Relaxed structures from a DFT study of Co on Al's site in GaAl7N8 (Cm)

They can include metastable forms and reference structures, such as a clean host or a free molecule. Learned potentials proposed many of the starting structures, and made any amorphous part.

A periodic cell (Al55CoGa8N64, charge +2), relaxed in r2SCAN:
128
Lattice="-10.0192 -6.2314 0.0014 10.0192 -6.2314 -0.0014 -0.0004 -6.2314 10.7936" pbc="T T T"
N 3.059 -9.352 0.013
N -1.902 -9.349 0.005
N -1.961 -6.231 0
N 3.112 -6.231 0.003
Al 5.021 -6.231 0.001
N -1.901 -3.114 0.005
N 3.059 -3.11 0.014
Al -2.498 -10.904 0.904
N 0.617 -10.874 0.916
Al 2.488 -10.927 0.857
Al -7.531 -7.768 0.859
N -4.403 -7.755 0.929
Al -2.497 -7.794 0.903
N 0.613 -7.821 0.923
Al 2.503 -7.783 0.905
N 5.629 -7.757 0.928
Al 7.521 -7.79 0.902
N -4.403 -4.707 0.928
Al -2.496 -4.669 0.903
Al 2.503 -4.679 0.905
N 5.629 -4.705 0.927
N 0.613 -4.641 0.924
N 0.617 -1.589 0.917
N 3.097 -10.979 2.739
N -1.875 -10.913 2.708
Al 0.011 -10.861 2.676
Al -4.942 -7.775 2.711
N -1.897 -7.799 2.7
Al 0.002 -7.783 2.696
N 3.112 -7.801 2.701
Al 5.013 -7.787 2.698
N 8.145 -7.782 2.707
N -6.922 -7.716 2.742
Al -4.942 -4.688 2.71
N -1.897 -4.664 2.7
Al 0.002 -4.68 2.696
N 3.112 -4.662 2.701
Al 5.013 -4.676 2.698
Al 0.012 -1.602 2.676
Al -2.494 -12.463 3.599
N 0.682 -12.463 3.599
Co 2.506 -12.463 3.597
Al -7.519 -9.38 3.635
Al -2.505 -9.35 3.596
N -4.421 -9.344 3.597
N 0.626 -9.343 3.565
Al 2.5 -9.315 3.633
N 5.598 -9.35 3.596
Al 7.514 -9.344 3.594
N -4.353 -6.231 3.567
Al -2.451 -6.231 3.599
N 0.592 -6.231 3.599
Al 2.496 -6.231 3.591
N 5.635 -6.231 3.559
N 0.626 -3.12 3.566
N 3.04 -12.464 5.314
N -1.879 -12.463 5.388
N -6.907 -9.355 5.403
Al -4.999 -9.356 5.403
Ga 10.003 -9.357 5.402
N -1.963 -9.347 5.395
Ga -0.016 -9.337 5.403
N 3.112 -9.34 5.401
Al 5.02 -9.337 5.402
N 8.056 -9.347 5.394
Ga -4.944 -6.231 5.389
N -1.904 -6.231 5.404
Al 0.005 -6.231 5.403
N 3.051 -6.232 5.389
Ga 5.005 -6.231 5.397
Al 0.011 -12.463 5.451
Al 2.488 -14.076 6.312
Al -2.498 -14.018 6.307
N 0.617 -13.996 6.323
Al -7.511 -10.914 6.312
N -4.389 -10.876 6.32
Al -2.498 -10.908 6.307
N 0.617 -10.93 6.322
Al 2.488 -10.851 6.312
N 5.616 -10.873 6.316
Al 7.525 -10.908 6.308
N -4.402 -7.82 6.317
Al -2.494 -7.786 6.31
N 0.617 -7.757 6.321
Al 2.509 -7.781 6.311
N 5.63 -7.817 6.318
N 0.617 -4.705 6.321
Al -5.002 -14.021 8.101
N -1.895 -14.017 8.097
Al 0.001 -14.021 8.111
N 3.115 -14.015 8.084
N -6.904 -10.898 8.099
Al -5.002 -10.905 8.101
N -1.894 -10.909 8.096
Al 0.001 -10.904 8.111
N 3.115 -10.91 8.083
Al 5.018 -10.904 8.103
N 8.121 -10.908 8.098
Al -5 -7.79 8.104
N -1.899 -7.786 8.099
Al 0.001 -7.786 8.1
N 3.116 -7.797 8.098
Al 0.001 -4.676 8.1
Al -2.486 -15.579 8.995
N 0.6 -15.581 8.994
Al 2.5 -15.581 8.99
Al -7.492 -12.463 8.98
N -4.412 -12.463 8.995
Al -2.509 -12.463 8.989
N 0.626 -12.463 8.958
Al 2.518 -12.462 8.996
N 5.603 -12.463 8.993
Al 7.507 -12.463 8.988
N -4.383 -9.347 8.958
Al -2.486 -9.347 8.995
N 0.6 -9.345 8.994
Al 2.5 -9.345 8.991
N 5.636 -9.347 8.957
N 0.632 -6.231 8.956
Al 0.001 -15.57 10.787
N -6.907 -12.463 10.789
Al -4.998 -12.462 10.787
Ga -0.005 -12.462 10.792
N 8.063 -12.463 10.791
Al 0.002 -9.355 10.787
Ga 5.016 -9.351 10.792
Ga -5.003 -9.342 10.793
Ga -0.014 -6.231 10.779

A periodic cell (Al55CoGa8N64, charge -2, atomic moments summing to 1.9 μB), relaxed in r2SCAN:
128
Lattice="-10.0192 -6.2314 0.0014 10.0192 -6.2314 -0.0014 -0.0004 -6.2314 10.7936" pbc="T T T"
Ga -0.01 -12.462 0.014
Al 0.006 -9.351 0.005
Ga 4.986 -9.358 0.006
Al -5.006 -6.23 0.007
Ga 0.008 -6.232 0
N 3.099 -6.233 0
Al 5.003 -6.232 0.002
Al 0.004 -3.114 0.003
Ga 4.988 -3.106 0.004
Al -2.509 -10.895 0.907
N 0.603 -10.869 0.917
Al 2.504 -10.925 0.942
Al -7.519 -7.774 0.932
N -4.375 -7.753 0.914
Al -2.494 -7.791 0.906
N 0.619 -7.822 0.923
Al 2.521 -7.799 0.917
N 5.613 -7.76 0.919
Al 7.508 -7.799 0.905
N -4.372 -4.709 0.914
Al -2.494 -4.672 0.907
Al 2.52 -4.668 0.913
N 5.614 -4.703 0.918
N 0.619 -4.641 0.923
N 0.6 -1.595 0.914
N 3.186 -10.748 2.613
N -6.843 -7.939 2.615
Al 0.007 -14.009 2.708
Al -5 -10.908 2.709
N -1.918 -10.875 2.684
Al 0.012 -10.918 2.713
Al 4.999 -10.9 2.7
Al -5.019 -7.792 2.699
N -1.89 -7.786 2.7
Al 0.009 -7.793 2.704
N 3.114 -7.764 2.711
Al 5.014 -7.789 2.71
N 8.101 -7.82 2.681
N -1.89 -4.676 2.7
Al 0.008 -4.67 2.704
N 3.118 -4.701 2.707
Co 2.461 -12.498 3.538
Al -2.424 -12.462 3.597
N 0.337 -12.465 3.609
N -4.401 -9.352 3.607
Al 2.528 -9.372 3.592
Al 7.51 -9.35 3.593
Al -7.49 -9.342 3.587
Al -2.51 -9.344 3.593
N 0.623 -9.338 3.56
N 5.623 -9.341 3.608
N -4.375 -6.232 3.56
Al -2.492 -6.231 3.599
N 0.594 -6.231 3.599
Al 2.502 -6.233 3.598
N 5.665 -6.232 3.558
N 0.625 -3.124 3.558
Ga 0.004 -15.565 5.389
N -1.932 -12.462 5.435
Al 0 -12.46 5.392
Ga 4.971 -12.459 5.39
N -6.912 -9.352 5.404
Ga 0.001 -9.357 5.388
Al 5.013 -9.352 5.395
Al -5.007 -9.339 5.396
N -1.955 -9.346 5.4
N 3.111 -9.338 5.407
N 8.069 -9.346 5.399
N -1.893 -6.231 5.402
Al 0.011 -6.23 5.398
N 3.059 -6.23 5.401
Ga 5.021 -6.23 5.383
N 3.089 -12.46 5.534
Al -2.509 -14.017 6.309
N 0.608 -13.988 6.331
Al 2.507 -14.008 6.296
Al -7.51 -10.898 6.3
N -4.403 -10.868 6.324
Al -2.51 -10.906 6.308
N 0.604 -10.933 6.332
Al 2.504 -10.914 6.285
N 5.637 -10.864 6.324
Al 7.516 -10.906 6.3
N -4.385 -7.825 6.324
Al -2.506 -7.786 6.301
N 0.613 -7.757 6.321
Al 2.51 -7.794 6.298
N 5.617 -7.822 6.323
N 0.613 -4.703 6.321
N -1.903 -14.02 8.106
Al -0.001 -14.019 8.097
N 3.105 -14.041 8.112
Al 5 -14.022 8.09
N -6.911 -10.907 8.095
Al -5.012 -10.9 8.099
N -1.904 -10.905 8.106
Al -0.001 -10.906 8.097
N 3.103 -10.882 8.11
Al 4.998 -10.902 8.089
N 8.122 -10.91 8.099
N -1.899 -7.784 8.099
Al 0.002 -7.786 8.098
N 3.109 -7.786 8.095
Al 5.008 -7.792 8.097
Al 0.002 -4.676 8.098
Al -2.497 -15.579 8.996
N 0.583 -15.579 8.993
Al 2.49 -15.584 8.989
Al -7.502 -12.462 9.001
N -4.419 -12.462 8.992
Al -2.517 -12.462 8.991
N 0.626 -12.463 8.956
Al 2.529 -12.461 8.982
N 5.593 -12.462 8.992
Al 7.497 -12.462 8.988
N -4.391 -9.345 8.959
Al -2.498 -9.345 8.996
N 0.583 -9.345 8.993
Al 2.49 -9.341 8.988
N 5.629 -9.348 8.957
N 0.618 -6.231 8.961
N -1.903 -15.576 10.79
N 3.039 -15.583 10.772
N -6.907 -12.464 10.784
N -1.946 -12.463 10.788
N 8.047 -12.463 10.788
N -1.904 -9.35 10.789
N 3.039 -9.345 10.773

A periodic cell (Al55CoGa8N64, charge -1, atomic moments summing to 2.7 μB), relaxed in r2SCAN:
128
Lattice="-10.0192 -6.2314 0.0014 10.0192 -6.2314 -0.0014 -0.0004 -6.2314 10.7936" pbc="T T T"
Ga -5.021 -9.339 0.002
N -1.901 -9.347 0.001
Al 0.006 -9.35 0.002
Al -5.007 -6.231 0.007
N 3.104 -6.231 -0.001
Al 5.009 -6.231 -0.001
Ga 10.014 -6.231 0.005
Ga -5.021 -3.123 0.002
N -1.901 -3.116 0.001
Al 0.006 -3.112 0.002
Al -2.51 -10.898 0.907
N 0.608 -10.872 0.92
Al 2.508 -10.904 0.914
Al -7.511 -7.79 0.915
N -4.381 -7.754 0.919
Al -2.497 -7.791 0.907
N 0.615 -7.822 0.924
Al 2.513 -7.789 0.908
N 5.615 -7.759 0.919
Al 7.51 -7.796 0.906
N -4.381 -4.708 0.918
Al -2.497 -4.672 0.906
Al 2.513 -4.674 0.909
N 5.615 -4.703 0.919
N 0.615 -4.639 0.925
N 0.608 -1.59 0.92
N 3.147 -10.815 2.645
N -6.873 -7.881 2.645
Al -0.003 -14.018 2.705
Al -5.005 -10.904 2.707
N -1.914 -10.887 2.692
Al -0.004 -10.908 2.705
Al 4.999 -10.905 2.698
Al -5.021 -7.79 2.7
N -1.895 -7.791 2.702
Al 0.004 -7.792 2.704
N 3.113 -7.771 2.703
Al 5.014 -7.79 2.706
N 8.105 -7.808 2.691
N -1.895 -4.673 2.702
Al 0.004 -4.671 2.704
N 3.113 -4.693 2.703
Al -2.464 -12.463 3.597
N 0.446 -12.463 3.601
Co 2.47 -12.464 3.586
Al 2.526 -9.352 3.587
Al -7.494 -9.343 3.589
N -4.41 -9.348 3.605
Al -2.516 -9.346 3.593
N 0.622 -9.343 3.56
N 5.609 -9.346 3.603
Al 7.503 -9.349 3.592
N -4.383 -6.231 3.561
Al -2.495 -6.232 3.597
N 0.592 -6.231 3.6
Al 2.497 -6.232 3.592
N 5.645 -6.231 3.561
N 0.622 -3.121 3.56
Ga 0.001 -15.574 5.393
N -1.923 -12.463 5.417
Al -0.004 -12.462 5.395
Ga 4.987 -12.462 5.396
N -6.916 -9.351 5.402
Ga 0.001 -9.351 5.393
Al 5.009 -9.351 5.397
Al -5.01 -9.343 5.398
N -1.955 -9.349 5.396
N 3.103 -9.344 5.401
N 8.064 -9.346 5.394
N -1.902 -6.232 5.4
Al 0.003 -6.231 5.398
N 3.051 -6.231 5.395
Ga 5.01 -6.231 5.392
N 3.079 -12.463 5.493
Al -2.509 -14.018 6.305
N 0.607 -13.99 6.324
Al 2.506 -14.017 6.303
Al -7.509 -10.9 6.303
N -4.402 -10.87 6.324
Al -2.509 -10.908 6.305
N 0.607 -10.934 6.324
Al 2.506 -10.908 6.303
N 5.634 -10.866 6.322
Al 7.518 -10.906 6.301
N -4.386 -7.827 6.323
Al -2.501 -7.788 6.302
N 0.614 -7.754 6.322
Al 2.51 -7.794 6.302
N 5.617 -7.823 6.323
N 0.614 -4.707 6.322
N -1.901 -14.018 8.1
Al 0.001 -14.02 8.097
N 3.11 -14.034 8.107
N -6.912 -10.903 8.099
Al -5.012 -10.904 8.1
N -1.9 -10.908 8.1
Al 0.001 -10.906 8.096
N 3.11 -10.893 8.106
Al 5.008 -10.9 8.093
N 8.121 -10.91 8.098
Al -5.012 -7.794 8.095
N -1.898 -7.785 8.099
Al 0.001 -7.787 8.099
N 3.107 -7.792 8.098
Al 5.007 -7.791 8.099
Al 0.001 -4.676 8.099
Al -2.489 -15.579 8.996
N 0.589 -15.58 8.993
Al 2.495 -15.578 8.988
Al -7.498 -12.463 9
N -4.417 -12.463 8.995
Al -2.513 -12.463 8.992
N 0.624 -12.463 8.955
Al 2.524 -12.463 8.987
N 5.598 -12.463 8.99
Al 7.503 -12.463 8.989
N -4.383 -9.349 8.958
Al -2.489 -9.348 8.995
N 0.589 -9.345 8.993
Al 2.495 -9.348 8.988
N 5.636 -9.345 8.957
N 0.624 -6.231 8.958
N 3.047 -15.574 10.777
N -6.913 -12.463 10.793
N -1.947 -12.463 10.791
Ga 0.006 -12.462 10.792
N 8.053 -12.463 10.791
N 3.047 -9.352 10.777

A periodic cell (Al55CoGa8N64, charge +1, atomic moments summing to 4.4 μB), relaxed in r2SCAN:
128
Lattice="-10.0192 -6.2314 0.0014 10.0192 -6.2314 -0.0014 -0.0004 -6.2314 10.7936" pbc="T T T"
N -1.903 -9.348 0.003
N 3.054 -9.348 0
N -6.909 -6.232 0.002
N 3.106 -6.232 0.003
Al 5.014 -6.231 0.002
N -1.903 -3.115 0.003
N 3.054 -3.115 0
Al -2.503 -10.903 0.904
N 0.616 -10.874 0.923
Al 2.499 -10.912 0.878
Al -7.52 -7.783 0.879
N -4.397 -7.756 0.924
Al -2.497 -7.793 0.905
N 0.613 -7.822 0.923
Al 2.506 -7.784 0.906
N 5.625 -7.757 0.925
Al 7.516 -7.792 0.903
N -4.397 -4.705 0.923
Al -2.497 -4.67 0.904
Al 2.506 -4.679 0.905
N 5.625 -4.705 0.924
N 0.613 -4.64 0.923
N 0.616 -1.588 0.923
N -1.893 -10.904 2.704
Al -0.003 -10.877 2.687
N 3.12 -10.899 2.696
N -6.899 -7.796 2.697
Al -4.969 -7.788 2.703
N -1.898 -7.795 2.701
Al 0.002 -7.787 2.699
N 3.111 -7.786 2.702
Al 5.011 -7.784 2.699
N 8.126 -7.79 2.702
Al -4.968 -4.675 2.703
N -1.898 -4.668 2.701
Al 0.001 -4.675 2.699
N 3.111 -4.678 2.701
Al 5.012 -4.679 2.699
Al -0.004 -1.585 2.687
Al -2.492 -12.463 3.599
N 0.592 -12.463 3.599
Co 2.505 -12.463 3.591
Al -7.505 -9.373 3.614
N -4.417 -9.349 3.598
Al -2.509 -9.347 3.597
N 0.628 -9.347 3.563
Al 2.514 -9.323 3.613
N 5.602 -9.345 3.597
Al 7.51 -9.347 3.595
N -4.374 -6.231 3.563
Al -2.47 -6.231 3.599
N 0.59 -6.231 3.597
Al 2.494 -6.232 3.596
N 5.634 -6.231 3.561
N 0.628 -3.116 3.563
N -1.898 -12.463 5.399
Al -0.003 -12.463 5.43
N 3.06 -12.463 5.4
Al -5.001 -9.353 5.401
Ga 10.01 -9.352 5.399
N -6.909 -9.35 5.401
N -1.958 -9.348 5.397
Ga -0.009 -9.342 5.401
N 3.11 -9.345 5.4
Al 5.018 -9.34 5.399
N 8.061 -9.347 5.395
Ga -4.968 -6.231 5.399
N -1.903 -6.231 5.402
Al 0.005 -6.231 5.4
N 3.052 -6.232 5.395
Ga 5.005 -6.231 5.396
Al 2.502 -14.052 6.315
Al -2.504 -14.019 6.307
N 0.618 -13.989 6.321
Al -7.512 -10.908 6.309
N -4.395 -10.874 6.322
Al -2.503 -10.906 6.307
N 0.618 -10.936 6.321
Al 2.502 -10.874 6.316
N 5.621 -10.87 6.32
Al 7.522 -10.907 6.306
N -4.398 -7.824 6.321
Al -2.497 -7.786 6.307
N 0.614 -7.757 6.322
Al 2.507 -7.786 6.308
N 5.624 -7.819 6.32
N 0.614 -4.704 6.321
Al 0.001 -17.137 8.101
Al -5.006 -14.022 8.101
N -1.897 -14.017 8.098
Al 0 -14.019 8.105
N 3.112 -14.024 8.097
N -6.907 -10.901 8.099
Al -5.006 -10.903 8.101
N -1.897 -10.91 8.098
Al 0 -10.907 8.105
N 3.112 -10.902 8.097
Al 5.014 -10.904 8.103
N 8.12 -10.908 8.097
Al -5.005 -7.79 8.104
N -1.899 -7.786 8.099
Al 0.001 -7.788 8.101
N 3.113 -7.794 8.098
Al -2.488 -15.579 8.994
N 0.593 -15.578 8.995
Al 2.495 -15.582 8.989
Al -7.497 -12.463 8.988
N -4.418 -12.463 8.994
Al -2.514 -12.463 8.99
N 0.627 -12.463 8.957
Al 2.521 -12.463 8.996
N 5.601 -12.463 8.995
Al 7.505 -12.463 8.988
N -4.384 -9.347 8.958
Al -2.488 -9.347 8.994
N 0.593 -9.348 8.995
Al 2.495 -9.344 8.989
N 5.635 -9.347 8.957
N 0.626 -6.231 8.958
Al 0.001 -15.574 10.792
Ga 5.01 -15.574 10.79
Al -5 -12.462 10.791
N -1.959 -12.463 10.792
Ga -0.004 -12.462 10.792
N 8.06 -12.463 10.79
Ga 10.008 -12.462 10.784
Al 0.001 -9.35 10.792
Ga 5.01 -9.35 10.79

A periodic cell (Al27CoGa4N32, charge +1, net moment 5 μB), relaxed in HSE06:
64
Lattice="-5.0094 -6.2314 -5.3961 5.0094 -6.2314 5.3961 -5.0098 -6.2314 5.3975" pbc="T T T"
Al -5.01 -7.816 -2.71
N -4.389 -9.35 -1.833
Al -2.5 -9.366 -1.78
N -4.412 -6.231 -1.795
Co -2.511 -6.23 -1.802
Al -5.007 -12.461 0.002
N -1.961 -12.461 0.001
N -6.971 -9.348 0.004
Ga -5.021 -9.349 0.004
N -1.904 -9.349 0.006
N -1.955 -6.23 -0.003
N -1.904 -3.111 0.005
Al -7.521 -10.915 0.881
N -4.397 -10.935 0.924
Al -2.499 -10.904 0.908
N 0.613 -10.872 0.918
N -4.395 -7.761 0.924
Al -2.511 -7.819 0.916
N 0.612 -7.817 0.919
Al -2.51 -4.641 0.916
N 0.612 -4.644 0.919
N 0.613 -1.588 0.918
N -6.908 -14.017 2.704
Al -4.974 -14.016 2.704
N -1.893 -14.022 2.705
N -6.907 -10.906 2.704
Al -4.974 -10.907 2.704
N -1.892 -10.901 2.706
Al 0 -10.876 2.686
Al -5.009 -7.79 2.708
N -1.901 -7.792 2.698
Al 0.001 -7.781 2.701
N -1.901 -4.669 2.699
Al 0 -4.679 2.701
N -4.416 -15.573 3.598
Al -2.509 -15.578 3.595
N -4.373 -12.461 3.562
Al -2.472 -12.461 3.602
N -4.416 -9.35 3.599
Al -2.509 -9.345 3.595
N 0.621 -9.342 3.562
Al 2.509 -9.326 3.616
N -4.389 -6.23 3.561
Al -2.491 -6.231 3.589
N 0.592 -6.23 3.6
Al 2.494 -6.23 3.594
Al -5.008 -15.575 5.397
Ga -4.977 -12.461 5.394
N -1.901 -12.461 5.406
Al -0.003 -12.462 5.435
Al -5.007 -9.348 5.397
N -1.96 -9.344 5.4
Ga -0.01 -9.342 5.4
N -1.906 -6.23 5.394
Ga 4.997 -6.23 5.392
Al -2.498 -14.018 6.309
Al -2.498 -10.904 6.31
N 0.614 -10.931 6.32
Al -2.512 -7.777 6.276
N 0.613 -7.756 6.32
Al 2.511 -7.787 6.304
N -1.901 -14.02 8.104
N -1.9 -10.902 8.104
Al 0.001 -10.902 8.104

A periodic cell (Al27CoGa4N32, net moment 4 μB), relaxed in HSE06:
64
Lattice="-5.0094 -6.2314 -5.3961 5.0094 -6.2314 5.3961 -5.0098 -6.2314 5.3975" pbc="T T T"
Al -5.007 -7.796 -2.693
N -4.383 -9.347 -1.834
Al -2.487 -9.347 -1.799
N -4.466 -6.23 -1.786
Co -2.502 -6.23 -1.797
Al -2.487 -3.113 -1.799
N -6.913 -12.462 0.002
Al -5.004 -12.462 0.002
N -6.966 -9.341 -0.003
Ga -5.016 -9.346 0
N -1.902 -9.346 0.004
Ga -0.001 -6.23 -0.001
N -1.902 -3.114 0.004
N -1.957 -6.23 0.052
Al -7.515 -10.905 0.896
N -4.392 -10.933 0.916
Al -2.499 -10.902 0.905
N 0.61 -10.875 0.922
N -4.401 -7.762 0.927
Al -2.508 -7.804 0.917
N 0.61 -7.817 0.922
Al -2.508 -4.657 0.917
N 0.611 -4.643 0.922
N 0.61 -1.586 0.921
N -6.884 -14.049 2.67
Al -4.991 -14.021 2.7
N -1.901 -14.026 2.7
N -6.884 -10.874 2.67
Al -4.991 -10.902 2.7
N -1.901 -10.897 2.7
Al 0.002 -10.896 2.704
Al -5.008 -7.787 2.708
N -1.898 -7.795 2.708
Al 0.003 -7.79 2.703
N -1.898 -4.665 2.708
Al 0.003 -4.671 2.703
N -4.413 -15.579 3.601
Al -2.511 -15.576 3.595
N -4.382 -12.461 3.563
Al -2.479 -12.462 3.599
N -4.413 -9.344 3.601
Al -2.511 -9.347 3.595
N 0.626 -9.345 3.562
N -4.385 -6.23 3.563
Al -2.486 -6.23 3.596
N 0.592 -6.23 3.596
Al 2.496 -6.23 3.594
Al -5.004 -15.576 5.401
N -1.91 -12.462 5.409
Al -0.004 -12.462 5.415
N -1.957 -9.35 5.393
Al -5.004 -9.347 5.401
Ga -0.007 -9.345 5.396
N 3.055 -6.23 5.395
Ga 5.005 -6.23 5.395
Al -2.503 -14.018 6.307
Al -2.503 -10.905 6.307
N 0.608 -10.93 6.323
Al -2.506 -7.787 6.292
N 0.617 -7.758 6.312
Al 2.51 -7.79 6.301
N -1.9 -14.013 8.102
N -1.9 -10.91 8.102
Al 0.001 -10.905 8.104

A periodic cell (Al27CoGa4N32, charge -1, net moment 3 μB), relaxed in HSE06:
64
Lattice="-5.0094 -6.2314 -5.3961 5.0094 -6.2314 5.3961 -5.0098 -6.2314 5.3975" pbc="T T T"
Ga -5.006 -6.23 -5.391
Al -5.013 -7.781 -2.69
N -4.387 -9.347 -1.836
Al -2.481 -9.338 -1.809
N -4.56 -6.23 -1.791
Co -2.528 -6.23 -1.806
Al -2.481 -3.122 -1.809
Al -5.01 -12.462 0.002
N -1.95 -12.461 0
N -6.966 -9.334 -0.012
Ga -5.016 -9.344 0
N -1.904 -9.346 0.003
Al 0.003 -9.344 0.004
Ga -0.013 -6.23 0.002
N -1.904 -3.114 0.003
Al 0.003 -3.116 0.004
N -1.921 -6.23 0.111
Al -7.501 -10.899 0.912
N -4.384 -10.937 0.909
Al -2.497 -10.897 0.902
N 0.615 -10.87 0.919
N -4.398 -7.76 0.93
Al -2.496 -7.786 0.913
N 0.623 -7.827 0.926
Al -2.496 -4.674 0.913
N 0.623 -4.634 0.927
N 0.614 -1.59 0.92
N -6.864 -14.113 2.643
N -6.863 -10.811 2.643
Al -5.009 -14.022 2.697
N -1.914 -14.035 2.691
Al -5.009 -10.9 2.697
N -1.913 -10.888 2.691
Al -0.003 -10.91 2.706
Al -5.011 -7.791 2.708
N -1.9 -7.801 2.718
Al -0.001 -7.791 2.701
N -1.9 -4.66 2.718
Al -0.001 -4.668 2.701
N -4.409 -15.582 3.605
Al -2.514 -15.573 3.594
N -4.372 -12.462 3.56
Al -2.461 -12.461 3.599
N -4.409 -9.341 3.606
Al -2.513 -9.35 3.595
N 0.623 -9.344 3.56
N -4.382 -6.231 3.561
Al -2.482 -6.23 3.596
N 0.591 -6.23 3.596
Al 2.496 -6.23 3.596
N -1.922 -12.462 5.421
Al -0.006 -12.462 5.399
N -1.956 -9.358 5.386
Ga -0.006 -9.348 5.396
N -1.905 -6.23 5.396
Al -2.498 -14.018 6.314
Al -2.498 -10.906 6.314
N 0.611 -10.932 6.327
Al -2.492 -7.793 6.308
N 0.625 -7.755 6.305
Al 2.512 -7.795 6.298
N -1.901 -14.003 8.111
N -1.901 -10.92 8.112
Al -0.002 -10.902 8.104

A periodic cell (Al27CoGa4N32, charge -2, net moment 2 μB), relaxed in HSE06:
64
Lattice="-5.0094 -6.2314 -5.3961 5.0094 -6.2314 5.3961 -5.0098 -6.2314 5.3975" pbc="T T T"
Ga -5.002 -6.231 -5.387
Al -4.996 -7.77 -2.684
N -4.387 -9.351 -1.835
Al -2.479 -9.323 -1.809
N -4.674 -6.23 -1.777
Co -2.553 -6.228 -1.846
Al -2.48 -3.136 -1.81
N -1.947 -12.461 0.002
N -6.971 -9.339 -0.015
Ga -5.025 -9.348 0.002
N -1.902 -9.347 0.004
Ga -0.022 -6.231 -0.009
N -1.904 -3.115 0.004
Al 0.002 -3.116 0.003
N -1.913 -6.23 0.144
Al -7.504 -10.925 0.939
N -4.373 -10.94 0.901
Al -2.492 -10.893 0.903
N 0.609 -10.867 0.914
N -4.404 -7.766 0.94
Al -2.499 -7.779 0.902
N 0.624 -7.829 0.927
Al -2.5 -4.682 0.903
N 0.623 -4.631 0.926
N 0.609 -1.593 0.916
N -6.823 -14.177 2.61
N -6.825 -10.748 2.611
Al -5.004 -14.02 2.695
N -1.915 -14.046 2.684
Al -5.004 -10.903 2.695
N -1.916 -10.877 2.685
Al 0.013 -10.922 2.711
Al -5.017 -7.795 2.714
N -1.901 -7.804 2.717
Al -0.005 -7.794 2.697
N -1.901 -4.655 2.717
Al -0.005 -4.666 2.696
N -4.401 -15.585 3.61
Al -2.512 -15.573 3.594
N -4.347 -12.461 3.558
Al -2.422 -12.462 3.605
N -4.402 -9.339 3.611
Al -2.513 -9.349 3.593
N 0.622 -9.341 3.561
N -4.384 -6.23 3.561
Al -2.482 -6.23 3.586
N 0.588 -6.23 3.591
Al 2.493 -6.23 3.6
Al -5.007 -15.574 5.4
N -1.93 -12.46 5.445
Al -0.005 -12.463 5.405
N -1.963 -9.354 5.381
Ga -0.016 -9.343 5.398
N -1.898 -6.23 5.377
Al 0 -6.23 5.396
Al -2.498 -14.025 6.32
Al -2.499 -10.898 6.322
N 0.605 -10.926 6.334
Al -2.494 -7.767 6.336
N 0.636 -7.751 6.297
Al 2.518 -7.798 6.298
N -1.905 -13.996 8.121
N -1.905 -10.927 8.123
Al -0.007 -10.896 8.109

A periodic cell (Al27CoGa4N32, charge -4), relaxed in HSE06:
64
Lattice="-5.0094 -6.2314 -5.3961 5.0094 -6.2314 5.3961 -5.0098 -6.2314 5.3975" pbc="T T T"
Al -4.953 -7.771 -2.683
N -4.419 -9.37 -1.844
N -4.581 -6.227 -1.79
Al -2.485 -3.137 -1.811
Al -2.5 -9.196 -1.726
Co -2.207 -6.827 -1.435
Ga -0.189 -6.368 -0.179
Ga -0.017 -12.44 -0.007
N -6.98 -9.314 -0.005
Ga -5.036 -9.344 -0.014
Al -0.03 -9.311 -0.004
Al -4.944 -6.219 -0.001
N -1.924 -3.077 0.008
Al -0.015 -3.141 -0.006
N -1.895 -9.497 0.079
N -2.024 -6.103 0.338
Al -2.522 -7.802 0.748
Al -2.524 -10.96 0.943
Al -7.5 -10.9 0.929
N -4.411 -10.939 0.892
N 0.625 -10.867 0.906
N -4.442 -7.781 0.944
N 0.631 -7.824 0.94
N 0.591 -4.659 0.889
N 0.575 -1.583 0.879
Al -2.562 -4.571 0.973
N -6.895 -14.218 2.433
N -6.844 -10.756 2.615
N -1.879 -14.04 2.688
Al -5.028 -10.9 2.693
N -1.859 -10.883 2.688
Al 0.056 -10.916 2.711
Al -5.032 -7.781 2.705
N -1.922 -7.81 2.684
Al -0.031 -7.789 2.679
Al -0.017 -4.671 2.659
Al -5.123 -13.932 2.821
N -1.916 -4.609 2.754
N -4.211 -12.376 3.478
Al -2.522 -9.356 3.542
N -4.41 -6.205 3.542
Al -2.502 -6.221 3.529
N -4.412 -15.567 3.608
Al -2.53 -15.539 3.613
Al -2.36 -12.444 3.61
N -4.419 -9.322 3.595
N 0.62 -9.327 3.569
N 0.558 -6.231 3.591
Al 2.466 -6.206 3.603
N -1.986 -9.373 5.321
N -1.93 -6.217 5.341
Ga -0.049 -9.303 5.405
N 3.041 -6.253 5.399
Al -0.027 -6.236 5.4
N -1.884 -12.451 5.453
Al -2.545 -7.797 6.207
Al -2.506 -13.995 6.325
Al -2.537 -10.897 6.316
N 0.552 -10.872 6.347
Al 2.48 -7.783 6.323
N 0.601 -7.734 6.33
N -1.918 -13.979 8.131
N -1.947 -10.901 8.132
Al -0.064 -10.854 8.113
